Relaxed structures from a DFT study of N on C's site in SiC (P63mc); 4H polytype

They can include metastable forms, forms that only their symmetry keeps from distorting, and reference structures, such as a clean host or a free molecule. Many lattices were held, and may come from another functional. Learned potentials proposed many of the starting structures, and made any amorphous part.

A supercell with the defect (47 C, 1 N and 48 Si atoms, charge +1), relaxed in r2SCAN:
96
Lattice="9.2337 5.3311 0 -9.2337 5.3311 0 0 5.3311 10.0772" pbc="T T T"
C -1.539 2.672 1.909
C 1.541 2.663 1.888
C -6.155 5.329 1.89
C -3.072 5.328 1.909
C -0.006 5.328 1.908
C 3.077 5.329 1.89
C 6.156 5.332 1.89
C -4.615 7.995 1.89
C -1.539 7.999 1.889
C 1.536 7.995 1.89
C 4.615 7.994 1.888
C 0 10.663 1.89
Si 0.007 1.774 2.516
Si -4.621 4.436 2.515
Si -1.538 4.442 2.495
Si 1.544 4.436 2.515
Si 4.617 4.442 2.518
Si -6.153 7.106 2.518
Si -3.075 7.114 2.516
Si -0.002 7.114 2.516
Si 3.076 7.106 2.518
Si 6.15 7.106 2.516
Si -1.538 9.776 2.519
Si 1.539 9.773 2.518
N -1.538 4.441 4.412
C 1.522 4.436 4.412
C -6.153 7.106 4.414
C -3.064 7.095 4.412
C -0.013 7.094 4.412
C 3.077 7.106 4.414
C 6.161 7.125 4.412
C -4.616 9.772 4.413
C -1.538 9.774 4.414
C 1.54 9.772 4.413
C 4.635 9.767 4.412
C -0.003 12.456 4.412
Si -3.097 5.343 5.045
Si 0.02 5.342 5.044
Si 3.077 5.332 5.042
Si -7.689 7.993 5.046
Si -4.616 7.995 5.042
Si -1.539 8.003 5.045
Si 1.539 7.995 5.042
Si 4.611 7.993 5.046
Si 7.695 7.974 5.045
Si -3.076 10.663 5.042
Si -0.001 10.663 5.042
Si 3.08 10.663 5.042
C -0.014 5.325 6.913
C -4.615 7.996 6.926
C -1.54 8 6.929
C 1.535 7.996 6.926
C 4.615 7.996 6.928
C -6.158 10.661 6.926
C -3.079 10.665 6.927
C 0 10.665 6.927
C 3.079 10.661 6.927
C 6.168 10.656 6.913
C -1.54 13.343 6.913
C 1.54 13.327 6.929
Si -1.54 6.229 7.561
Si 1.539 6.221 7.553
Si -6.156 8.885 7.559
Si -3.079 8.889 7.56
Si -0.001 8.889 7.56
Si 3.075 8.885 7.559
Si 6.15 8.884 7.56
Si -4.619 11.551 7.561
Si -1.54 11.551 7.554
Si 1.539 11.551 7.561
Si 4.615 11.552 7.554
Si 0.004 14.215 7.56
C 1.535 6.219 9.448
C 4.619 11.55 9.448
C -1.54 6.225 9.456
C -6.157 8.885 9.453
C -3.078 8.888 9.456
C -0.001 8.888 9.456
C 3.077 8.885 9.453
C 6.155 8.888 9.45
C -4.616 11.551 9.458
C -1.54 11.557 9.451
C 1.537 11.551 9.458
C -0.001 14.219 9.45
Si 0 5.332 10.075
Si -4.618 7.996 10.072
Si -1.539 8.003 10.075
Si 1.54 7.996 10.072
Si 4.617 7.997 10.075
Si -6.157 10.661 10.074
Si -3.076 10.663 10.074
Si -0.002 10.663 10.074
Si 3.079 10.661 10.074
Si 6.155 10.663 10.075
Si -1.539 13.333 10.073
Si 1.539 13.328 10.075

A supercell with the defect (47 C, 1 N and 48 Si atoms, charge +1), relaxed in HSE06:
96
Lattice="9.2337 5.3311 0 -9.2337 5.3311 0 0 5.3311 10.0772" pbc="T T T"
C -1.539 2.672 1.911
C 1.541 2.663 1.888
C -6.155 5.329 1.89
C -3.072 5.328 1.91
C -0.006 5.328 1.91
C 3.077 5.329 1.89
C 6.156 5.332 1.891
C -4.615 7.995 1.891
C -1.539 7.999 1.889
C 1.536 7.995 1.891
C 4.615 7.994 1.888
C 0 10.663 1.891
Si 0.007 1.774 2.516
Si -4.621 4.436 2.515
Si -1.538 4.442 2.497
Si 1.544 4.436 2.515
Si 4.617 4.442 2.518
Si -6.153 7.106 2.518
Si -3.075 7.114 2.516
Si -0.002 7.114 2.516
Si 3.076 7.106 2.518
Si 6.15 7.106 2.516
Si -1.538 9.776 2.519
Si 1.539 9.773 2.518
N -1.538 4.441 4.413
C 1.522 4.435 4.412
C -6.153 7.106 4.414
C -3.063 7.094 4.412
C -0.013 7.094 4.412
C 3.077 7.105 4.414
C 6.161 7.125 4.412
C -4.616 9.772 4.413
C -1.538 9.775 4.414
C 1.54 9.772 4.413
C 4.636 9.767 4.412
C -0.003 12.456 4.412
Si -3.096 5.341 5.043
Si 0.018 5.341 5.043
Si 3.076 5.331 5.041
Si -7.688 7.992 5.045
Si -4.616 7.995 5.041
Si -1.539 8.003 5.045
Si 1.538 7.995 5.041
Si 4.611 7.992 5.045
Si 7.695 7.975 5.043
Si -3.076 10.664 5.041
Si -0.001 10.664 5.041
Si 3.08 10.662 5.041
C -0.014 5.325 6.913
C -4.614 7.996 6.926
C -1.54 8 6.929
C 1.535 7.996 6.926
C 4.615 7.996 6.929
C -6.158 10.661 6.927
C -3.079 10.666 6.927
C 0 10.666 6.927
C 3.079 10.661 6.927
C 6.169 10.656 6.913
C -1.54 13.343 6.913
C 1.54 13.327 6.929
Si -1.54 6.229 7.561
Si 1.538 6.221 7.553
Si -6.156 8.885 7.559
Si -3.079 8.889 7.56
Si -0.001 8.889 7.56
Si 3.075 8.885 7.559
Si 6.15 8.884 7.56
Si -4.619 11.551 7.561
Si -1.54 11.552 7.554
Si 1.539 11.551 7.561
Si 4.615 11.552 7.553
Si 0.004 14.215 7.56
C 1.535 6.219 9.448
C 4.619 11.55 9.448
C -1.54 6.225 9.457
C -6.157 8.885 9.453
C -3.078 8.889 9.457
C -0.001 8.889 9.456
C 3.077 8.885 9.453
C 6.155 8.889 9.451
C -4.616 11.551 9.459
C -1.54 11.557 9.452
C 1.537 11.551 9.459
C -0.001 14.22 9.451
Si 0 5.332 10.075
Si -4.618 7.996 10.072
Si -1.539 8.003 10.075
Si 1.54 7.996 10.071
Si 4.617 7.998 10.075
Si -6.157 10.661 10.073
Si -3.075 10.663 10.074
Si -0.003 10.663 10.074
Si 3.079 10.661 10.073
Si 6.155 10.664 10.075
Si -1.539 13.333 10.073
Si 1.539 13.329 10.075

A supercell with the defect (47 C, 1 N and 48 Si atoms, charge +1), relaxed in PBEsol:
96
Lattice="9.2337 5.3311 0 -9.2337 5.3311 0 0 5.3311 10.0772" pbc="T T T"
C -1.539 2.671 1.91
C 1.541 2.662 1.888
C -6.156 5.329 1.889
C -3.072 5.328 1.91
C -0.006 5.328 1.909
C 3.078 5.329 1.889
C 6.156 5.332 1.89
C -4.615 7.995 1.89
C -1.539 7.999 1.889
C 1.537 7.995 1.89
C 4.615 7.994 1.888
C 0 10.663 1.89
Si 0.008 1.774 2.516
Si -4.622 4.436 2.515
Si -1.538 4.442 2.497
Si 1.545 4.436 2.515
Si 4.618 4.442 2.518
Si -6.153 7.106 2.518
Si -3.076 7.115 2.516
Si -0.001 7.114 2.516
Si 3.076 7.105 2.518
Si 6.15 7.105 2.516
Si -1.538 9.776 2.519
Si 1.539 9.772 2.518
N -1.538 4.441 4.412
C 1.522 4.435 4.411
C -6.152 7.106 4.413
C -3.063 7.095 4.412
C -0.013 7.095 4.412
C 3.076 7.105 4.413
C 6.161 7.125 4.412
C -4.616 9.772 4.413
C -1.538 9.775 4.414
C 1.54 9.772 4.413
C 4.635 9.766 4.412
C -0.002 12.456 4.412
Si -3.096 5.342 5.044
Si 0.018 5.341 5.043
Si 3.076 5.331 5.041
Si -7.688 7.992 5.046
Si -4.615 7.995 5.041
Si -1.539 8.004 5.045
Si 1.538 7.995 5.041
Si 4.61 7.992 5.046
Si 7.696 7.976 5.044
Si -3.077 10.664 5.042
Si -0.001 10.664 5.042
Si 3.081 10.663 5.041
C -0.015 5.325 6.913
C -4.614 7.996 6.926
C -1.54 8 6.929
C 1.535 7.996 6.926
C 4.614 7.995 6.929
C -6.158 10.66 6.926
C -3.079 10.666 6.927
C 0 10.666 6.927
C 3.079 10.661 6.927
C 6.169 10.656 6.914
C -1.54 13.343 6.913
C 1.54 13.327 6.929
Si -1.541 6.229 7.562
Si 1.538 6.221 7.552
Si -6.156 8.885 7.559
Si -3.079 8.89 7.56
Si -0.002 8.89 7.56
Si 3.075 8.885 7.559
Si 6.149 8.884 7.56
Si -4.619 11.551 7.561
Si -1.54 11.552 7.554
Si 1.539 11.551 7.561
Si 4.615 11.552 7.553
Si 0.004 14.215 7.56
C 1.535 6.219 9.447
C 4.619 11.55 9.447
C -1.54 6.225 9.457
C -6.157 8.885 9.453
C -3.078 8.889 9.457
C -0.001 8.889 9.456
C 3.077 8.885 9.452
C 6.155 8.888 9.451
C -4.616 11.551 9.459
C -1.54 11.557 9.452
C 1.537 11.551 9.459
C -0.001 14.219 9.451
Si 0 5.332 10.075
Si -4.618 7.996 10.072
Si -1.539 8.003 10.076
Si 1.54 7.996 10.071
Si 4.617 7.998 10.074
Si -6.157 10.661 10.073
Si -3.075 10.663 10.075
Si -0.003 10.663 10.075
Si 3.079 10.661 10.073
Si 6.156 10.663 10.075
Si -1.539 13.333 10.074
Si 1.539 13.329 10.074

A supercell with the defect (47 C, 1 N and 48 Si atoms, charge +1), relaxed in RPBE:
96
Lattice="9.2337 5.3311 0 -9.2337 5.3311 0 0 5.3311 10.0772" pbc="T T T"
C -1.539 2.67 1.91
C 1.541 2.662 1.888
C -6.155 5.329 1.89
C -3.073 5.328 1.909
C -0.006 5.328 1.909
C 3.077 5.329 1.89
C 6.156 5.332 1.891
C -4.615 7.995 1.89
C -1.539 7.999 1.889
C 1.537 7.995 1.89
C 4.615 7.994 1.888
C 0 10.663 1.89
Si 0.008 1.774 2.516
Si -4.622 4.436 2.515
Si -1.538 4.442 2.495
Si 1.545 4.436 2.515
Si 4.617 4.442 2.518
Si -6.153 7.106 2.518
Si -3.076 7.115 2.517
Si -0.001 7.114 2.516
Si 3.076 7.105 2.518
Si 6.149 7.105 2.516
Si -1.538 9.776 2.519
Si 1.54 9.773 2.518
N -1.538 4.441 4.412
C 1.523 4.435 4.411
C -6.153 7.106 4.413
C -3.063 7.096 4.412
C -0.013 7.095 4.412
C 3.076 7.105 4.413
C 6.16 7.125 4.412
C -4.616 9.772 4.413
C -1.538 9.775 4.414
C 1.54 9.772 4.413
C 4.635 9.766 4.412
C -0.002 12.455 4.412
Si -3.098 5.343 5.044
Si 0.02 5.342 5.044
Si 3.076 5.331 5.041
Si -7.688 7.992 5.045
Si -4.616 7.995 5.041
Si -1.539 8.004 5.045
Si 1.538 7.995 5.041
Si 4.611 7.992 5.045
Si 7.696 7.973 5.044
Si -3.077 10.664 5.041
Si 0 10.664 5.042
Si 3.08 10.663 5.041
C -0.014 5.325 6.914
C -4.614 7.996 6.927
C -1.54 8 6.929
C 1.535 7.996 6.926
C 4.614 7.995 6.929
C -6.158 10.66 6.927
C -3.079 10.666 6.927
C 0 10.666 6.927
C 3.079 10.661 6.927
C 6.168 10.656 6.914
C -1.54 13.343 6.914
C 1.54 13.327 6.929
Si -1.54 6.229 7.562
Si 1.538 6.221 7.553
Si -6.155 8.885 7.559
Si -3.079 8.889 7.56
Si -0.001 8.889 7.56
Si 3.075 8.885 7.559
Si 6.149 8.884 7.56
Si -4.619 11.551 7.561
Si -1.54 11.552 7.554
Si 1.539 11.551 7.561
Si 4.615 11.552 7.553
Si 0.004 14.215 7.56
C 1.535 6.219 9.447
C 4.619 11.55 9.448
C -1.54 6.225 9.457
C -6.157 8.885 9.453
C -3.078 8.889 9.456
C -0.001 8.889 9.456
C 3.077 8.885 9.452
C 6.155 8.888 9.451
C -4.616 11.551 9.458
C -1.54 11.557 9.452
C 1.537 11.551 9.458
C -0.001 14.219 9.451
Si 0 5.332 10.075
Si -4.618 7.996 10.072
Si -1.539 8.003 10.075
Si 1.54 7.996 10.071
Si 4.617 7.998 10.074
Si -6.157 10.661 10.073
Si -3.075 10.663 10.074
Si -0.002 10.663 10.074
Si 3.079 10.661 10.073
Si 6.155 10.663 10.075
Si -1.539 13.333 10.073
Si 1.539 13.329 10.075
